Relaxed structures: CaIr2In7

Films of CaIr2In7 with (100) faces were cut to different thicknesses. Each has the bulk's composition, and bare surfaces. Indices refer to the conventional cell of the ordered crystal (I4/mmm). The in-plane lattice was held at the bulk's, and all atoms relaxed.

The (100) surface of CaIr2In7 (I4/mmm), 4.6 Å film, relaxed in r2SCAN:
20
Lattice="21.6555 0 0 0 4.5871 0 0 0 15.2784" pbc="T T F"
In 2.059 0 6.15
In 19.596 0 6.15
In 0 2.294 6.196
Ca 10.828 2.294 6.173
In 8.628 0 6.56
In 13.027 0 6.56
In 5.741 0 6.777
In 15.914 0 6.777
Ir 7.313 2.294 6.987
Ir 14.342 2.294 6.987
Ir 3.514 0 8.292
Ir 18.141 0 8.292
In 5.086 2.294 8.501
In 16.569 2.294 8.501
In 2.199 2.294 8.718
In 19.456 2.294 8.718
Ca 0 0 9.105
In 10.828 0 9.082
In 8.769 2.294 9.129
In 12.887 2.294 9.129

The (100) surface of CaIr2In7 (I4/mmm), 4.6 Å film, relaxed in PBEsol:
20
Lattice="21.4991 0 0 0 4.5567 0 0 0 15.2784" pbc="T T F"
In 2.042 0 6.135
In 19.457 0 6.135
In 0 2.278 6.199
Ca 10.75 2.278 6.223
In 8.597 0 6.652
In 12.902 0 6.652
In 5.7 0 6.751
In 15.799 0 6.751
Ir 7.251 2.278 6.994
Ir 14.248 2.278 6.994
Ir 3.499 0 8.284
Ir 18.001 0 8.284
In 5.049 2.278 8.528
In 16.45 2.278 8.528
In 2.153 2.278 8.626
In 19.346 2.278 8.626
Ca 0 0 9.055
In 10.75 0 9.08
In 8.708 2.278 9.143
In 12.791 2.278 9.143

The (100) surface of CaIr2In7 (I4/mmm), 6.8 Å film, relaxed in r2SCAN:
30
Lattice="21.6555 0 0 0 4.5871 0 0 0 17.5567" pbc="T T F"
In 8.46 0 6.192
In 13.196 0 6.192
Ca 10.828 2.294 6.277
In 2.368 0 6.393
In 19.287 0 6.393
In 0 2.294 6.41
Ir 7.119 2.294 6.612
Ir 14.537 2.294 6.612
In 5.513 0 6.661
In 16.142 0 6.661
Ca 0 0 8.778
Ir 3.729 0 8.778
In 10.828 0 8.778
Ir 17.926 0 8.778
In 2.339 2.294 8.778
In 5.424 2.294 8.778
In 8.589 2.294 8.778
In 13.067 2.294 8.778
In 16.231 2.294 8.778
In 19.317 2.294 8.778
In 5.513 0 10.895
In 16.142 0 10.895
Ir 7.119 2.294 10.944
Ir 14.537 2.294 10.944
In 0 2.294 11.146
In 2.368 0 11.164
In 19.287 0 11.164
Ca 10.828 2.294 11.28
In 8.46 0 11.365
In 13.196 0 11.365

The (100) surface of CaIr2In7 (I4/mmm), 6.8 Å film, relaxed in PBEsol:
30
Lattice="21.4991 0 0 0 4.5567 0 0 0 17.5567" pbc="T T F"
In 8.434 0 6.26
In 13.065 0 6.26
Ca 10.75 2.278 6.306
In 2.335 0 6.412
In 19.164 0 6.412
In 0 2.278 6.438
Ir 7.068 2.278 6.618
Ir 14.431 2.278 6.618
In 5.48 0 6.656
In 16.019 0 6.656
Ca 0 0 8.778
Ir 3.713 0 8.778
In 10.75 0 8.778
Ir 17.786 0 8.778
In 2.31 2.278 8.778
In 5.386 2.278 8.778
In 8.538 2.278 8.778
In 12.961 2.278 8.778
In 16.113 2.278 8.778
In 19.189 2.278 8.778
In 5.48 0 10.901
In 16.019 0 10.901
Ir 7.068 2.278 10.938
Ir 14.431 2.278 10.938
In 2.335 0 11.145
In 19.164 0 11.145
In 0 2.278 11.119
In 8.434 0 11.297
In 13.065 0 11.297
Ca 10.75 2.278 11.251

The (100) surface of CaIr2In7 (I4/mmm), 9.1 Å film, relaxed in r2SCAN:
40
Lattice="21.6555 0 0 0 4.5871 0 0 0 19.8351" pbc="T T F"
In 8.414 0 6.079
In 13.241 0 6.079
Ca 10.828 2.294 6.157
In 2.275 0 6.393
In 19.381 0 6.393
In 0 2.294 6.412
Ir 7.053 2.294 6.614
Ir 14.602 2.294 6.614
In 5.512 0 6.706
In 16.144 0 6.706
In 10.828 0 8.586
In 8.526 2.294 8.736
In 13.13 2.294 8.736
Ir 3.712 0 8.752
Ir 17.943 0 8.752
In 2.287 2.294 8.76
In 5.386 2.294 8.841
In 16.269 2.294 8.841
In 19.369 2.294 8.76
Ca 0 0 8.874
In 5.441 0 10.994
In 16.214 0 10.994
Ca 10.828 2.294 10.962
In 2.302 0 11.099
In 8.541 0 11.075
In 13.115 0 11.075
In 19.354 0 11.099
Ir 7.115 2.294 11.084
Ir 14.54 2.294 11.084
In 0 2.294 11.249
In 5.316 2.294 13.129
In 16.339 2.294 13.129
Ir 3.775 0 13.221
Ir 17.881 0 13.221
In 10.828 0 13.423
In 8.553 2.294 13.442
In 13.103 2.294 13.442
Ca 0 0 13.678
In 2.414 2.294 13.757
In 19.242 2.294 13.757

The (100) surface of CaIr2In7 (I4/mmm), 9.1 Å film, relaxed in PBEsol:
40
Lattice="21.4991 0 0 0 4.5567 0 0 0 19.8351" pbc="T T F"
In 8.389 0 6.168
In 13.11 0 6.168
Ca 10.75 2.278 6.205
In 2.248 0 6.417
In 19.251 0 6.417
In 0 2.278 6.45
Ir 7 2.278 6.629
Ir 14.499 2.278 6.629
In 5.469 0 6.7
In 16.03 0 6.7
In 10.75 0 8.602
In 8.478 2.278 8.746
In 13.021 2.278 8.746
Ir 3.69 0 8.761
Ir 17.809 0 8.761
In 2.257 2.278 8.773
In 5.348 2.278 8.842
In 16.151 2.278 8.842
In 19.242 2.278 8.773
Ca 0 0 8.88
In 5.402 0 10.993
In 16.097 0 10.993
Ca 10.75 2.278 10.955
In 2.271 0 11.089
In 8.493 0 11.062
In 13.006 0 11.062
In 19.228 0 11.089
Ir 7.059 2.278 11.074
Ir 14.44 2.278 11.074
In 0 2.278 11.233
In 5.28 2.278 13.136
In 16.219 2.278 13.136
Ir 3.749 0 13.206
Ir 17.75 0 13.206
In 10.75 0 13.385
In 8.501 2.278 13.419
In 12.998 2.278 13.419
Ca 0 0 13.63
In 2.361 2.278 13.667
In 19.138 2.278 13.667
